Relaxed structures: Fm-3m LaS(100) on P213 PtAl(110)

6 cells of LaS(100) on 3 of PtAl(110), with [011] along [1-11]; the film is strained by +1.7% and −4.2% in the plane and +0.5% along its normal. The learned potential PET-MAD placed the film on the substrate, for up to three pairs of terminations. DFT then relaxed up to 6 Å on each side of the interface, with the rest of the substrate held and the rest of the film rigid, and the same atoms of each slab alone.

The interface (48 Al, 24 La, 48 Pt and 24 S atoms), relaxed in r2SCAN+rVV10:
144
Lattice="4.8691 6.886 0 -9.7383 6.886 0 0 0 38.4" pbc="T T F"
Al 0.176 1.624 7.105
Al -4.693 8.51 7.105
Al 0.176 8.51 7.105
Al -6.871 6.818 7.425
Al -2.001 6.818 7.425
Al 2.868 6.818 7.425
Pt -4.418 6.193 7.894
Pt 0.451 6.193 7.894
Pt -4.418 13.079 7.894
Al -2.97 4.099 8.025
Al 1.899 4.099 8.025
Al -2.97 10.985 8.025
Pt -0.57 3.482 8.463
Pt -5.439 10.368 8.463
Pt -0.57 10.368 8.463
Pt -7.781 8.639 8.984
Pt -2.912 8.639 8.984
Pt 1.957 8.639 8.984
Al -0.487 1.108 9.729
Pt -6.836 5.826 9.736
Pt -1.967 5.826 9.736
Pt 2.902 5.826 9.736
Al -5.356 7.994 9.729
Al -0.487 7.994 9.729
Al -4.431 5.159 10.339
Al 0.438 5.159 10.339
Al -4.431 12.045 10.339
Al -1.949 3.44 10.733
Al -6.818 10.326 10.733
Al -1.949 10.326 10.733
Pt 0.471 2.801 11.398
Al -7.783 7.542 11.415
Al -2.914 7.542 11.415
Al 1.956 7.542 11.415
Pt -4.398 9.687 11.398
Pt 0.471 9.687 11.398
Pt -5.335 6.896 12.07
Pt -0.466 6.896 12.07
Pt 4.403 6.896 12.07
Pt -2.897 5.165 12.464
Pt 1.972 5.165 12.464
Pt -2.897 12.05 12.464
Pt -1.972 2.376 13.118
Al -5.327 4.516 13.118
Al -0.458 4.516 13.118
Pt -6.841 9.262 13.118
Pt -1.972 9.262 13.118
Al -5.327 11.402 13.118
Al 0.458 1.722 13.767
Al -4.411 8.607 13.767
Al 0.458 8.607 13.767
Al -6.846 6.886 14.192
Al -1.976 6.886 14.192
Al 2.893 6.886 14.192
Al -2.893 4.078 14.844
Al 1.969 4.092 14.819
Pt -4.409 6.237 14.82
Pt 0.451 6.245 14.809
Al -2.888 10.958 14.837
Pt -4.405 13.113 14.819
Pt -0.457 3.431 15.472
Pt -5.314 10.307 15.46
Pt -0.444 10.315 15.489
Pt -7.788 8.587 15.911
Pt -2.894 8.584 15.932
Pt 1.931 8.587 15.954
Pt -6.867 5.806 16.523
Pt -1.958 5.813 16.533
Pt 2.888 5.865 16.51
Al -0.488 1.072 16.581
Al -5.349 7.956 16.566
Al -0.465 7.975 16.61
Al 0.491 5.227 17.148
Al -4.424 5.164 17.175
Al -4.417 12.044 17.191
Al -6.884 10.407 17.478
Al -2.011 3.388 17.611
Al -1.961 10.317 17.625
Pt 0.475 2.764 18.201
Pt -4.369 9.653 18.23
Al -7.877 7.418 18.349
Al -2.944 7.536 18.391
Pt 0.497 9.669 18.411
Al 1.981 7.553 18.497
Pt -5.427 6.872 18.93
Pt 4.346 6.819 18.976
Pt -0.525 6.999 18.993
Pt 1.985 5.112 19.298
Pt -2.939 5.194 19.253
Pt -2.948 11.985 19.361
Al -0.484 4.614 19.545
Pt -6.804 9.245 19.637
Al -5.349 11.308 19.845
Al -5.322 4.617 19.893
Pt -1.762 2.472 20.036
Pt -1.94 9.371 19.97
La -5.184 7.878 21.685
La 0.501 8.866 21.659
La 1.257 3.293 21.858
La 3.736 6.808 21.997
La -2.004 5.607 22.101
La -2.793 11.386 22.259
S -2.377 8.487 22.374
S -5.587 10.79 22.443
S -1.599 2.716 22.487
S -4.822 4.917 22.471
S 0.898 6.16 22.595
S -8.021 7.374 22.552
S 1.275 3.313 25.2
S -1.973 5.6 25.205
S 3.725 6.748 25.202
S -5.197 7.898 25.189
S 0.461 9.044 25.215
La -1.572 2.724 25.344
La -2.369 8.473 25.331
S -2.785 11.341 25.268
La -4.811 5.024 25.364
La 0.875 6.182 25.381
La -8.035 7.345 25.371
La -5.63 10.76 25.359
S -1.562 2.728 28.241
La 1.28 3.303 28.247
S -4.808 5.024 28.241
La -1.966 5.598 28.247
S 0.872 6.171 28.241
La 3.715 6.746 28.247
S -8.054 7.319 28.241
La -5.212 7.893 28.247
S -2.374 8.466 28.241
La 0.469 9.041 28.247
S -5.62 10.762 28.241
La -2.778 11.336 28.247
La -1.563 2.727 31.061
La -4.809 5.022 31.061
La 0.871 6.17 31.061
La -8.055 7.318 31.061
La -2.375 8.465 31.061
La -5.621 10.761 31.061
S 1.278 3.3 31.316
S -1.968 5.595 31.316
S 3.713 6.743 31.316
S -5.214 7.89 31.316
S 0.467 9.038 31.316
S -2.78 11.333 31.316

The strained slab of Fm-3m LaS(100) alone (24 La and 24 S atoms), relaxed in r2SCAN+rVV10:
48
Lattice="4.8691 6.886 0 -9.7383 6.886 0 0 0 22.4" pbc="T T F"
S -1.572 2.7 6.689
S -4.818 4.995 6.688
S 0.862 6.143 6.688
S -8.064 7.29 6.689
S -2.384 8.438 6.688
S -5.63 10.733 6.688
La 1.268 3.273 6.948
La -1.978 5.569 6.948
La 3.703 6.716 6.948
La -5.224 7.864 6.947
La 0.456 9.011 6.948
La -2.789 11.307 6.948
La -1.572 2.698 9.74
La -4.818 4.994 9.74
La 0.863 6.142 9.739
La -8.064 7.289 9.74
La -2.383 8.437 9.739
La -5.63 10.732 9.739
S 1.269 3.272 9.758
S -1.978 5.568 9.758
S 3.703 6.715 9.758
S -5.223 7.863 9.758
S 0.457 9.011 9.758
S -2.789 11.306 9.758
S -1.572 2.696 12.659
La 1.27 3.271 12.665
S -4.818 4.992 12.659
La -1.976 5.566 12.665
S 0.862 6.139 12.659
La 3.704 6.714 12.665
S -8.065 7.287 12.659
La -5.222 7.861 12.665
S -2.384 8.435 12.659
La 0.458 9.009 12.665
S -5.63 10.73 12.659
La -2.788 11.304 12.665
La -1.573 2.695 15.479
La -4.819 4.99 15.479
La 0.861 6.138 15.479
La -8.066 7.286 15.479
La -2.385 8.433 15.479
La -5.631 10.729 15.479
S 1.268 3.268 15.734
S -1.978 5.563 15.734
S 3.702 6.711 15.734
S -5.224 7.858 15.734
S 0.456 9.006 15.734
S -2.79 11.302 15.734

The interface (48 Al, 24 La, 48 Pt and 24 S atoms), relaxed in r2SCAN+rVV10:
144
Lattice="4.8691 6.886 0 -9.7383 6.886 0 0 0 38.4" pbc="T T F"
Pt -2.84 5.032 6.993
Pt 2.029 5.032 6.993
Pt -2.84 11.918 6.993
Al -5.292 4.476 7.424
Al -0.423 4.476 7.424
Al -5.292 11.361 7.424
Pt -1.963 2.414 7.543
Pt -6.832 9.3 7.543
Pt -1.963 9.3 7.543
Al 0.444 1.681 7.991
Al -4.425 8.567 7.991
Al 0.444 8.567 7.991
Al -6.82 6.925 8.333
Al -1.951 6.926 8.333
Al 2.919 6.925 8.333
Pt -4.443 6.256 9.064
Pt 0.426 6.256 9.064
Pt -4.443 13.142 9.064
Al -2.893 4.077 9.221
Al 1.976 4.077 9.221
Al -2.893 10.963 9.221
Pt -0.428 3.443 9.856
Pt -5.297 10.329 9.856
Pt -0.428 10.329 9.856
Pt -7.788 8.584 10.22
Pt -2.919 8.584 10.22
Pt 1.951 8.584 10.22
Al -0.478 1.06 10.835
Pt -6.843 5.829 10.822
Pt -1.973 5.829 10.822
Pt 2.896 5.829 10.822
Al -5.347 7.946 10.835
Al -0.478 7.946 10.835
Al -4.397 5.186 11.507
Al 0.472 5.186 11.507
Al -4.397 12.072 11.507
Al -1.974 3.44 11.929
Al -6.843 10.326 11.929
Al -1.974 10.326 11.929
Pt 0.462 2.789 12.573
Al -7.762 7.534 12.573
Al -2.893 7.534 12.573
Al 1.976 7.534 12.573
Pt -4.407 9.675 12.573
Pt 0.462 9.675 12.573
Pt -5.332 6.886 13.227
Pt -0.463 6.886 13.227
Pt 4.407 6.886 13.227
Pt -2.897 5.165 13.64
Pt 1.972 5.165 13.64
Pt -2.897 12.05 13.64
Pt -1.972 2.376 14.294
Al -5.327 4.516 14.294
Al -0.458 4.516 14.294
Pt -6.841 9.262 14.294
Pt -1.972 9.262 14.294
Al -5.327 11.402 14.294
Al 0.432 1.709 14.933
Al -4.434 8.608 14.926
Al 0.454 8.609 14.924
Al -1.967 6.864 15.343
Al -6.845 6.86 15.371
Al 2.906 6.859 15.391
Al -2.904 4.099 16.015
Al 1.975 4.106 16.033
Pt -4.414 6.225 16.021
Pt 0.464 6.22 16.05
Al -2.908 11.001 16.051
Pt -4.416 13.104 16.062
Pt -0.462 3.445 16.644
Pt -0.467 10.371 16.645
Pt -5.337 10.338 16.651
Pt -7.797 8.611 17.012
Pt -2.892 8.624 16.961
Pt 1.989 8.637 17.018
Al -0.46 8.056 17.606
Pt -1.982 5.783 17.721
Al -5.355 7.971 17.672
Al -0.493 1.066 17.763
Pt -6.848 5.774 17.802
Pt 2.882 5.759 17.82
Al 0.47 5.093 18.527
Al -4.423 5.185 18.503
Al -4.39 12.031 18.584
Al -6.875 10.275 18.81
Al -2.016 3.499 18.855
Al -1.957 10.311 18.916
Al -3.016 7.461 19.236
Al -7.868 7.5 19.308
Al 1.938 7.605 19.336
Pt -4.333 9.68 19.364
Pt 0.401 2.768 19.468
Pt 0.493 9.813 19.549
Pt -0.522 7.043 19.82
Pt 4.326 6.937 20.123
Pt -5.426 7.11 20.079
La -4.531 4.765 21.893
La -5.279 10.564 21.913
La 1.172 5.947 21.994
La -1.267 2.529 22.066
La -2.064 8.354 22.09
La -7.795 7.146 22.379
S -1.706 5.407 22.525
S 3.986 6.512 22.545
S -4.94 7.66 22.559
S -2.477 11.182 22.597
S 1.614 3.136 22.658
S 0.8 8.812 22.716
S -1.264 2.533 25.295
S -4.522 4.831 25.296
S 1.148 5.975 25.291
S -2.086 8.264 25.291
S -5.322 10.565 25.305
La -1.686 5.396 25.417
La 3.987 6.543 25.424
S -7.772 7.122 25.358
La -4.928 7.697 25.437
La 1.575 3.121 25.473
La 0.756 8.85 25.479
La -2.488 11.13 25.458
La -1.271 2.528 28.346
S 1.567 3.102 28.34
La -4.517 4.824 28.346
S -1.679 5.397 28.34
La 1.163 5.971 28.346
S 4.002 6.545 28.34
La -7.763 7.119 28.346
S -4.925 7.692 28.34
La -2.083 8.267 28.346
S 0.756 8.84 28.34
La -5.329 10.562 28.346
S -2.49 11.135 28.34
La 1.566 3.1 31.16
La -1.68 5.396 31.16
La 4.001 6.543 31.16
La -4.926 7.691 31.16
La 0.755 8.839 31.16
La -2.491 11.134 31.16
S -1.273 2.525 31.415
S -4.519 4.821 31.415
S 1.161 5.968 31.415
S -7.765 7.116 31.415
S -2.085 8.264 31.415
S -5.331 10.559 31.415

The interface (48 Al, 24 La, 48 Pt and 24 S atoms), relaxed in r2SCAN+rVV10:
144
Lattice="4.8691 6.886 0 -9.7383 6.886 0 0 0 38.4" pbc="T T F"
Al -6.765 6.801 6.961
Al -1.896 6.801 6.961
Al 2.973 6.801 6.961
Al -2.942 4.067 7.509
Al 1.927 4.067 7.509
Pt -4.327 6.176 7.486
Pt 0.542 6.176 7.486
Al -2.942 10.953 7.509
Pt -4.327 13.062 7.486
Pt -0.538 3.518 8.105
Pt -5.407 10.404 8.105
Pt -0.538 10.404 8.105
Pt -7.771 8.619 8.358
Pt -2.902 8.619 8.358
Pt 1.967 8.619 8.358
Al -0.438 1.143 9.015
Al -5.307 8.029 9.015
Al -0.438 8.029 9.015
Pt -6.83 5.836 9.27
Pt -1.961 5.836 9.27
Pt 2.909 5.836 9.27
Al -4.416 5.156 9.823
Al 0.453 5.156 9.823
Al -4.416 12.042 9.823
Al -1.966 3.401 10.195
Al -6.835 10.287 10.195
Al -1.966 10.287 10.195
Al -7.782 7.553 10.842
Al -2.913 7.553 10.842
Al 1.956 7.553 10.842
Pt 0.482 2.771 10.867
Pt -4.387 9.657 10.867
Pt 0.483 9.657 10.867
Pt -5.337 6.901 11.514
Pt -0.467 6.901 11.514
Pt 4.402 6.901 11.514
Pt -2.905 5.157 11.944
Pt 1.965 5.157 11.944
Pt -2.905 12.043 11.944
Pt -1.972 2.376 12.572
Al -5.327 4.516 12.572
Al -0.458 4.516 12.572
Pt -6.841 9.262 12.572
Pt -1.972 9.262 12.572
Al -5.327 11.402 12.572
Al 0.458 1.722 13.22
Al -4.411 8.607 13.22
Al 0.458 8.607 13.22
Al -6.846 6.886 13.646
Al -1.976 6.886 13.646
Al 2.893 6.886 13.646
Al -2.893 4.091 14.294
Al 1.976 4.091 14.294
Pt -4.407 6.232 14.294
Pt 0.462 6.232 14.294
Al -2.893 10.977 14.294
Pt -4.407 13.118 14.294
Pt -0.476 3.441 14.899
Pt -5.328 10.327 14.911
Pt -0.46 10.328 14.919
Pt -7.771 8.596 15.353
Pt -2.897 8.593 15.366
Pt 1.954 8.591 15.383
Al -0.489 1.06 15.988
Pt -6.838 5.824 16.026
Pt -1.946 5.832 16.048
Pt 2.898 5.822 16.04
Al -5.337 7.944 15.993
Al -0.478 7.945 16.021
Al -4.377 5.182 16.654
Al 0.467 5.224 16.668
Al -4.398 12.091 16.662
Al -2.01 3.478 17.048
Al -6.844 10.333 17.028
Al -2.005 10.347 17.029
Pt 0.45 2.815 17.527
Pt -4.366 9.66 17.588
Pt 0.453 9.654 17.613
Al -2.841 7.444 17.825
Al -7.744 7.51 17.805
Al 1.994 7.471 17.87
Pt -5.352 6.841 18.416
Pt 4.409 6.938 18.433
Pt -0.422 6.897 18.618
Pt 1.872 5.07 18.849
Pt -3.038 5.111 18.925
Pt -3.001 12.046 18.87
Al -5.478 4.502 19.224
Al -5.378 11.462 19.274
Pt -1.898 2.445 19.43
Al -0.575 4.546 19.358
Pt -6.677 9.306 19.389
Pt -1.926 9.237 19.459
Al 0.602 1.933 19.794
Al -4.315 8.515 19.872
Al 0.616 8.756 19.961
La -7.286 6.811 21.445
La 1.762 5.604 21.722
La -3.876 4.467 22.023
La -1.658 7.944 22.166
La -0.829 2.202 22.447
La -4.738 10.298 22.38
S -4.492 7.318 22.516
S 1.155 8.399 22.536
S -1.052 5.127 22.614
S -5.191 13.127 22.579
S -7.62 9.711 22.697
S -1.9 10.948 22.694
S -3.965 4.515 25.301
S -1.584 7.966 25.313
S -0.762 2.221 25.412
S 1.698 5.673 25.363
S -7.245 6.823 25.403
La -4.419 7.372 25.446
S -4.79 10.25 25.369
La -1.133 5.104 25.484
La 1.256 8.525 25.461
La -7.649 9.687 25.486
La -1.933 10.856 25.486
La -5.207 13.123 25.475
La -0.746 2.223 28.376
La -3.992 4.518 28.376
S -1.154 5.092 28.37
La 1.689 5.666 28.376
La -7.238 6.814 28.376
S -4.4 7.387 28.37
La -1.558 7.961 28.376
S 1.281 8.535 28.37
S -7.646 9.682 28.37
La -4.804 10.257 28.376
S -1.965 10.83 28.37
S -5.211 13.125 28.37
La -1.155 5.09 31.19
La -4.401 7.386 31.19
La 1.28 8.534 31.19
La -7.647 9.681 31.19
La -1.966 10.829 31.19
La -5.212 13.124 31.19
S -0.748 2.22 31.445
S -3.994 4.515 31.445
S 1.686 5.663 31.445
S -7.24 6.811 31.445
S -1.56 7.958 31.445
S -4.806 10.254 31.445
